Relaxed structures: F-43m GaP(110) on Fddd SrN6(001)

5 cells of GaP(110) on 3 of SrN6(001), with [1-1-2] along [110]; the film is strained by +3.3% and −1.8% in the plane and +0.0% along its normal. The learned potential PET-MAD placed the film on the substrate, for up to three pairs of terminations. DFT then relaxed up to 6 Å on each side of the interface, with the rest of the substrate held and the rest of the film rigid, and the same atoms of each slab alone.

The strained slab of F-43m GaP(110) alone (50 Ga and 50 P atoms), relaxed in r2SCAN+rVV10:
100
Lattice="3.0525 5.7837 0 -15.2623 5.7837 0 0 0 30.72" pbc="T T F"
P -4.57 3.588 6.524
P -11.287 4.746 6.522
P 0.313 5.901 6.522
P -6.402 7.059 6.524
P -13.119 8.215 6.522
Ga -2.662 2.365 7.11
Ga 2.221 4.679 7.11
Ga -4.495 5.836 7.11
Ga -11.21 6.994 7.11
Ga -6.327 9.307 7.111
Ga -5.673 3.102 8.572
P -1.073 3.083 8.649
P -7.789 4.24 8.65
Ga -0.789 5.416 8.571
Ga -7.505 6.573 8.572
P -2.905 6.553 8.649
Ga -14.22 7.729 8.571
P -9.62 7.71 8.649
Ga -9.336 10.043 8.572
P -11.452 11.181 8.649
P -4.453 3.664 10.546
P -11.169 4.822 10.546
P 0.431 5.978 10.546
P -6.285 7.135 10.546
P -13.001 8.292 10.546
Ga -2.335 2.532 10.58
Ga -9.05 3.689 10.58
Ga 2.549 4.846 10.58
Ga -4.166 6.002 10.58
Ga -10.882 7.159 10.58
Ga 1.034 1.96 12.478
Ga -5.681 3.117 12.478
P -1.077 3.098 12.478
P -7.793 4.255 12.478
Ga -0.797 5.43 12.478
Ga -7.513 6.587 12.478
P -2.909 6.568 12.478
P -9.624 7.725 12.478
Ga -9.344 10.057 12.478
P -11.456 11.195 12.478
Ga -2.324 2.538 14.4
Ga -9.039 3.695 14.4
P -4.435 3.676 14.4
P -11.15 4.833 14.4
Ga 2.56 4.852 14.4
Ga -4.155 6.008 14.4
P 0.449 5.99 14.4
P -6.267 7.146 14.4
Ga -10.871 7.165 14.4
P -12.982 8.303 14.4
Ga 1.034 1.96 16.322
Ga -5.681 3.117 16.322
P -1.077 3.098 16.322
P -7.793 4.255 16.322
Ga -0.797 5.43 16.322
Ga -7.513 6.587 16.322
P -2.909 6.568 16.322
P -9.624 7.725 16.322
Ga -9.344 10.057 16.322
P -11.456 11.195 16.322
Ga -2.324 2.538 18.244
Ga -9.039 3.695 18.244
P -4.435 3.676 18.244
P -11.15 4.833 18.244
Ga 2.56 4.852 18.244
Ga -4.155 6.008 18.244
P 0.449 5.99 18.244
P -6.267 7.146 18.244
Ga -10.871 7.165 18.244
P -12.982 8.303 18.244
Ga 1.024 1.953 20.142
Ga -5.692 3.11 20.142
Ga -0.808 5.423 20.142
Ga -7.523 6.58 20.142
Ga -9.355 10.05 20.142
P -1.097 3.084 20.177
P -7.812 4.241 20.177
P -2.928 6.554 20.177
P -9.644 7.711 20.177
P -11.475 11.181 20.177
P -4.431 3.663 22.074
P -11.147 4.82 22.074
P 0.452 5.976 22.074
P -6.263 7.133 22.074
P -12.978 8.29 22.074
Ga -2.316 2.524 22.151
Ga -9.031 3.681 22.151
Ga -4.147 5.994 22.151
Ga -10.863 7.151 22.151
Ga -12.694 10.621 22.151
Ga 0.694 1.788 23.612
Ga -6.022 2.944 23.612
Ga -1.138 5.258 23.612
Ga -7.853 6.415 23.612
Ga -9.685 9.885 23.612
P -1.214 3.01 24.198
P -7.93 4.167 24.198
P -3.046 6.48 24.198
P -9.761 7.637 24.198
P -11.592 11.107 24.198

The interface (50 Ga, 126 N, 50 P and 21 Sr atoms), relaxed in r2SCAN+rVV10:
247
Lattice="3.0525 5.7837 0 -15.2623 5.7837 0 0 0 53.76" pbc="T T F"
N 0.957 1.886 7.231
N -4.596 2.918 7.222
N 1.509 2.918 7.222
N -10.147 3.95 7.196
N -4.042 3.95 7.196
N 2.063 3.95 7.196
N -8.201 7.67 7.231
N -2.096 7.67 7.231
N -7.648 8.702 7.222
Sr -0.007 0.013 8.649
Sr -9.164 5.797 8.649
Sr -3.059 5.797 8.649
N -0.646 2.128 10.1
N -7.635 2.893 10.068
N -1.53 2.893 10.068
N -8.52 3.658 10.069
N -2.415 3.658 10.069
N -11.309 5.036 10.057
N -5.204 5.036 10.057
N 0.901 5.036 10.057
N -12.211 5.781 10.077
N -6.106 5.781 10.077
N -0.001 5.781 10.077
N -13.112 6.527 10.058
N -7.008 6.527 10.058
N -0.903 6.527 10.058
N -9.804 7.911 10.1
N -3.699 7.911 10.1
N -10.688 8.677 10.068
N -11.572 9.442 10.069
Sr -4.579 2.892 11.543
Sr 1.526 2.892 11.543
Sr -7.631 8.676 11.543
N 0 0 12.995
N -2.415 2.12 12.977
N -7.631 2.892 12.994
N -1.526 2.892 12.994
N -6.742 3.663 12.977
N -0.638 3.663 12.977
N -10.046 5.012 13.012
N -3.941 5.012 13.012
N 2.164 5.012 13.012
N -9.157 5.784 12.995
N -3.053 5.784 12.995
N -14.374 6.555 13.012
N -8.269 6.555 13.012
N -2.164 6.555 13.012
N -11.572 7.904 12.977
N -5.467 7.904 12.977
N -10.684 8.675 12.994
N -9.795 9.447 12.977
Sr -12.21 5.784 14.446
Sr -6.105 5.784 14.446
Sr 0 5.784 14.446
N 0 0 15.897
N -0.889 0.771 15.88
N -3.69 2.12 15.915
N -4.579 2.892 15.898
N 1.526 2.892 15.898
N -5.467 3.663 15.915
N 0.638 3.663 15.915
N -8.269 5.012 15.88
N -2.164 5.012 15.88
N -9.157 5.784 15.897
N -3.053 5.784 15.897
N -10.046 6.555 15.88
N -3.941 6.555 15.88
N -12.847 7.904 15.915
N -6.742 7.904 15.915
N -7.631 8.675 15.898
N -8.52 9.447 15.915
N -11.321 10.796 15.88
Sr -7.631 2.892 17.349
Sr -1.526 2.892 17.349
Sr -10.684 8.675 17.349
N -5.467 2.12 18.782
N 0.638 2.12 18.782
N -4.579 2.892 18.799
N 1.526 2.892 18.799
N -3.69 3.663 18.782
N -13.098 5.012 18.817
N -6.994 5.012 18.817
N -0.889 5.012 18.817
N -12.21 5.784 18.8
N -6.105 5.784 18.8
N 0 5.784 18.8
N -11.321 6.555 18.817
N -5.216 6.555 18.817
N 0.889 6.555 18.817
N -8.52 7.904 18.782
N -7.631 8.675 18.799
N -12.847 9.447 18.782
N -6.742 9.447 18.782
Sr 0 0 20.251
Sr -9.157 5.784 20.251
Sr -3.053 5.784 20.251
N -0.638 2.12 21.72
N -7.631 2.892 21.703
N -1.526 2.892 21.703
N -8.52 3.663 21.72
N -2.415 3.663 21.72
N -11.321 5.012 21.685
N -5.216 5.012 21.685
N 0.889 5.012 21.685
N -12.21 5.784 21.702
N -6.105 5.784 21.702
N 0 5.784 21.702
N -13.098 6.555 21.685
N -6.994 6.555 21.685
N -0.889 6.555 21.685
N -9.795 7.904 21.72
N -3.69 7.904 21.72
N -10.684 8.675 21.703
N -11.572 9.447 21.72
Sr -4.556 2.904 23.113
Sr 1.503 2.879 23.223
Sr -7.666 8.679 23.151
N -8.395 6.42 24.245
N -6.771 3.827 24.312
N -7.611 3.031 24.469
N -9.28 5.711 24.498
N -0.733 3.681 24.578
N -3.879 5.03 24.57
N -3.005 5.809 24.556
N -14.431 6.443 24.57
N -2.129 6.583 24.565
N -5.408 8.009 24.587
N -9.878 9.346 24.632
N -1.596 2.9 24.708
N 2.956 5.74 24.691
N -10.762 8.583 24.725
N -2.472 2.127 24.815
N -10.167 4.979 24.766
N 2.032 5.024 24.826
N -11.655 7.825 24.8
Sr -5.971 5.881 25.919
Sr -12.287 5.594 26.232
Sr -0.161 5.769 26.229
N -7.956 7.021 26.88
N -6.088 3.604 26.956
N -5.639 2.574 27.191
N -8.517 7.983 27.164
N 0.528 2.265 27.422
N 0.002 3.306 27.43
N -14.245 6.979 27.502
N -2.175 7.287 27.525
N -9.147 8.924 27.535
P -3.571 4.552 28.776
P -10.35 5.841 28.816
P -5.38 7.984 28.789
P -12.166 9.3 28.795
P -1.895 1.036 28.907
Ga -15.08 5.79 29.241
Ga -3.333 6.81 29.238
Ga -10.172 8.19 29.236
Ga -1.65 3.314 29.269
Ga -8.468 4.484 29.281
Ga -4.725 4.065 30.794
P -6.871 5.199 30.842
Ga -11.472 5.282 30.832
Ga -6.575 7.541 30.799
Ga -13.267 8.772 30.817
P -0.167 4.02 30.925
P -13.577 6.436 30.904
Ga 0.073 6.353 30.923
P -8.667 8.724 30.927
P -1.984 7.529 30.974
P -1.692 1.155 32.816
Ga -1.432 3.492 32.84
P -3.542 4.64 32.788
Ga -8.126 4.662 32.81
Ga -14.827 5.833 32.82
P -10.237 5.816 32.793
P -5.374 8.105 32.785
Ga -9.946 8.151 32.823
P -12.062 9.285 32.8
Ga -3.267 6.976 32.85
Ga -4.763 4.09 34.733
P -0.159 4.071 34.733
Ga -11.479 5.247 34.733
P -6.875 5.228 34.733
P -13.59 6.385 34.733
Ga 0.121 6.403 34.733
P -1.99 7.541 34.733
Ga -6.595 7.56 34.733
Ga -13.31 8.717 34.733
P -8.706 8.698 34.733
P -1.685 1.179 36.654
Ga -1.405 3.512 36.655
P -3.517 4.65 36.654
Ga -8.121 4.668 36.655
Ga -14.836 5.825 36.655
P -10.232 5.806 36.654
Ga -3.237 6.982 36.655
Ga -9.952 8.139 36.655
P -5.348 8.12 36.654
P -12.064 9.277 36.654
Ga -4.763 4.09 38.577
P -0.159 4.071 38.576
Ga -11.479 5.247 38.577
P -6.875 5.228 38.576
P -13.59 6.385 38.576
Ga 0.121 6.403 38.577
P -1.99 7.541 38.576
Ga -6.595 7.56 38.577
Ga -13.31 8.717 38.577
P -8.706 8.698 38.576
P -1.685 1.179 40.498
Ga -1.405 3.512 40.498
P -3.517 4.65 40.498
Ga -8.121 4.668 40.498
Ga -14.836 5.825 40.498
P -10.232 5.806 40.498
Ga -3.237 6.982 40.498
Ga -9.952 8.139 40.498
P -5.348 8.12 40.498
P -12.064 9.277 40.498
Ga -4.774 4.083 42.397
P -0.179 4.058 42.431
Ga -11.489 5.24 42.397
P -6.894 5.214 42.431
P -13.61 6.371 42.431
Ga 0.111 6.397 42.397
P -2.01 7.528 42.431
Ga -6.605 7.553 42.397
Ga -13.32 8.71 42.397
P -8.726 8.685 42.431
P -1.682 1.166 44.329
P -3.513 4.636 44.329
P -10.229 5.793 44.329
P -5.345 8.107 44.329
P -12.06 9.263 44.329
Ga -1.397 3.497 44.406
Ga -8.113 4.654 44.406
Ga -14.828 5.811 44.406
Ga -3.229 6.968 44.406
Ga -9.944 8.124 44.406
Ga -5.103 3.918 45.867
Ga -11.819 5.074 45.867
Ga -0.22 6.231 45.867
Ga -6.935 7.388 45.867
Ga -13.65 8.545 45.867
P -0.296 3.983 46.453
P -7.011 5.14 46.453
P -13.727 6.297 46.453
P -2.127 7.453 46.453
P -8.843 8.61 46.453
